Relaxed surfaces of DyGaSn (P63/mmc)

Miller indices refer to the conventional cell with roughly a = 4.4 Å, c = 16.7 Å. A slab's termination, or an adsorbate's site, needn't be the most stable one. Unless it was free, the lattice is the bulk crystal's, which may come from another functional.

A (10-14) slab (16 Dy, 16 Ga and 16 Sn atoms), relaxed in r2SCAN with the first 24 atoms held:
48
Lattice="4.3711 0 0 0 22.9849 0 0 0 25.4736" pbc="T T F"
Ga 0 1.188 10.518
Sn 2.186 7.083 10.648
Sn 0 13.263 11.028
Ga 2.186 19.158 11.158
Dy 2.186 4.011 11.313
Dy 0 9.757 11.313
Dy 2.186 15.504 11.313
Dy 0 21.25 11.313
Ga 2.186 11.849 11.467
Sn 0 17.744 11.598
Sn 2.186 0.939 11.977
Ga 0 6.834 12.108
Ga 2.186 21.679 13.366
Sn 0 4.589 13.496
Sn 2.186 10.769 13.876
Ga 0 16.664 14.006
Dy 0 1.517 14.161
Dy 2.186 7.264 14.161
Dy 0 13.01 14.161
Dy 2.186 18.756 14.161
Ga 0 9.355 14.315
Sn 2.186 15.251 14.446
Sn 0 21.43 14.825
Ga 2.186 4.341 14.956
Ga 2.186 8.589 8.043
Ga 2.186 4.651 8.093
Sn 0 10.063 8.105
Sn 2.186 15.787 8.116
Ga 0 21.823 8.12
Ga 0 14.256 8.273
Dy 0 6.597 8.515
Dy 2.186 0.701 8.624
Dy 2.186 12.234 8.614
Dy 0 17.887 8.58
Sn 2.186 20.299 8.63
Sn 0 3.191 8.686
Sn 2.186 2.338 16.788
Dy 0 4.827 16.849
Sn 0 8.215 16.844
Dy 2.186 10.626 16.894
Dy 0 16.279 16.86
Dy 2.186 21.917 16.959
Ga 2.186 14.258 17.2
Ga 0 0.877 17.38
Ga 2.186 6.69 17.353
Sn 0 12.726 17.358
Sn 2.186 18.451 17.368
Ga 0 19.924 17.431

A (10-13) slab (16 Dy, 16 Ga and 16 Sn atoms), relaxed in r2SCAN with the first 19 atoms held:
48
Lattice="4.3711 0 0 2.1855 20.6881 0 0 0 27.6041" pbc="T T F"
Ga 4.371 8.055 11.631
Dy 2.186 20.146 12.024
Ga 4.371 18.053 12.159
Sn 2.186 2.198 12.314
Sn 2.186 12.196 12.841
Dy 4.371 14.454 12.815
Sn 2.186 16.713 12.789
Sn 4.371 6.022 13.316
Ga 4.371 10.856 13.471
Dy 2.186 8.763 13.606
Ga 2.186 0.165 13.998
Dy 4.371 3.071 14.397
Ga 2.186 5.977 14.796
Dy 4.371 18.068 15.188
Ga 2.186 15.975 15.323
Sn 4.371 0.12 15.478
Sn 4.371 10.118 16.005
Dy 2.186 12.376 15.979
Sn 4.371 14.635 15.953
Ga 2.186 5.809 8.026
Dy 4.371 7.753 8.239
Ga 2.186 10.156 8.154
Sn 4.371 4.244 8.529
Ga 2.186 20.479 8.897
Dy 2.186 1.7 9.109
Sn 4.371 18.934 9.501
Ga 2.186 12.747 9.605
Sn 4.371 14.285 9.589
Dy 2.186 16.485 9.782
Sn 2.186 8.483 10.304
Dy 4.371 10.921 10.537
Ga 4.371 2.824 10.919
Dy 2.186 5.196 11.133
Sn 2.186 3.918 16.449
Dy 4.371 6.723 16.738
Ga 2.186 8.789 16.781
Ga 2.186 18.751 17.222
Dy 2.186 0.923 17.824
Ga 4.371 3.879 17.947
Dy 2.186 15.9 18.237
Sn 4.371 18.42 18.742
Ga 4.371 13.959 18.861
Dy 4.371 10.29 19.006
Sn 2.186 12.459 19.199
Sn 2.186 7.87 19.364
Sn 4.371 1.997 19.826
Dy 2.186 4.362 19.831
Ga 4.371 6.291 19.892

A (10-12) slab (12 Dy, 12 Ga and 12 Sn atoms), relaxed in r2SCAN with the first 16 atoms held:
36
Lattice="4.3711 0 0 0 18.8772 0 0 0 26.0899" pbc="T T F"
Sn 2.186 3.674 11.138
Dy 0 0.924 11.311
Dy 2.186 10.362 11.311
Sn 0 7.612 11.485
Ga 2.186 17.76 11.795
Sn 0 16.545 12.64
Dy 0 4.884 13.045
Ga 2.186 7.815 12.951
Dy 2.186 14.323 13.045
Ga 2.186 1.953 13.139
Sn 0 12.1 13.449
Ga 2.186 10.885 14.295
Sn 0 2.156 14.605
Dy 0 8.844 14.779
Dy 2.186 18.283 14.779
Sn 2.186 6.094 14.952
Sn 0 5.118 7.505
Dy 2.186 2.717 7.908
Ga 0 0.782 8.156
Sn 2.186 18.215 9.034
Ga 0 9.23 9.178
Dy 2.186 6.423 9.415
Ga 0 3.57 9.657
Dy 0 15.851 9.688
Sn 2.186 13.634 9.895
Ga 0 12.147 10.322
Ga 0 16.498 15.768
Sn 2.186 15.011 16.195
Ga 0 6.198 16.433
Dy 0 12.794 16.402
Dy 2.186 3.345 16.675
Ga 0 0.538 16.912
Sn 2.186 10.43 17.056
Ga 0 8.986 17.934
Dy 2.186 7.051 18.182
Sn 0 4.65 18.585

A (11-21) slab (20 Dy, 20 Ga and 20 Sn atoms), relaxed in r2SCAN with the first 22 atoms held:
60
Lattice="7.5709 0 0 3.7855 17.43 0 0 0 25.9713" pbc="T T F"
Ga 8.833 14.255 11.133
Sn 6.309 15.023 11.23
Dy 3.785 16.882 11.465
Sn 5.047 1.311 11.699
Ga 2.524 2.079 11.796
Dy 7.571 3.741 12.007
Ga 2.524 5.403 12.217
Sn 5.047 6.171 12.314
Dy 7.571 8.03 12.549
Sn 2.524 9.889 12.784
Ga 5.047 10.657 12.881
Dy 7.571 12.319 13.091
Ga 5.047 13.981 13.301
Sn 10.095 14.749 13.398
Dy 7.571 16.608 13.633
Sn 1.262 1.037 13.868
Ga 6.309 1.805 13.965
Dy 3.785 3.467 14.175
Ga 6.309 5.129 14.385
Sn 8.833 5.897 14.482
Dy 3.785 7.756 14.717
Sn 6.309 9.615 14.952
Ga 2.625 7.459 7.538
Sn 5.16 6.42 7.721
Dy 7.398 4.285 8.17
Sn 2.53 10.615 8.209
Ga 5.122 11.528 8.189
Dy 7.626 8.578 8.469
Ga 5.158 14.432 8.674
Dy 7.612 12.848 8.912
Sn 10.098 15.174 8.918
Sn 1.422 1.739 9.345
Ga 6.202 1.945 9.363
Dy 7.667 17.047 9.424
Dy 4.049 4.041 9.93
Sn 1.531 6.222 9.91
Ga 6.387 6.195 10.11
Dy 3.883 8.36 10.337
Sn 6.239 10.415 10.549
Ga 8.89 10.652 10.601
Dy 3.721 12.601 10.937
Ga 8.892 10.243 15.084
Dy 3.722 12.027 15.252
Ga 8.863 13.883 15.553
Sn 6.215 14.295 15.645
Dy 3.749 16.298 15.77
Sn 5.079 0.966 16.156
Dy 7.548 3.19 16.307
Ga 2.534 1.836 16.395
Sn 5.11 5.489 16.764
Dy 7.576 7.511 16.757
Ga 2.412 4.851 16.879
Dy 7.596 11.747 17.236
Sn 2.512 9.346 17.311
Ga 5.15 10.153 17.49
Dy 7.63 16.016 17.774
Sn 10.082 14.008 17.933
Ga 5.108 13.06 17.969
Sn 1.339 0.363 18.292
Ga 10.098 17.36 18.577
